Relaxed structures: YSiTe3

In YSiTe3, every Y atom was replaced by La or Er. Each began in the structure of YSiTe3, and the atoms and the lattice relaxed within its symmetry.

YSiTe3 (P-31m), relaxed in rev-vdW-DF2 (VASP):
{"group": "P-31m", "cell": {"a": 7.238, "c": 7.217}, "sites": [["Si", "2e", 0, 0, 0.1606], ["Te", "6k", 0, 0.3343, 0.2702], ["Y", "2c", "1/3", "2/3", 0]]}

LaSiTe3 (P-31m), unstable to distortion according to a learned potential, relaxed in rev-vdW-DF2 (VASP):
{"group": "P-31m", "cell": {"a": 7.549, "c": 7.293}, "sites": [["La", "2c", "1/3", "2/3", 0], ["Si", "2e", 0, 0, 0.1601], ["Te", "6k", 0, 0.32, 0.2724]]}
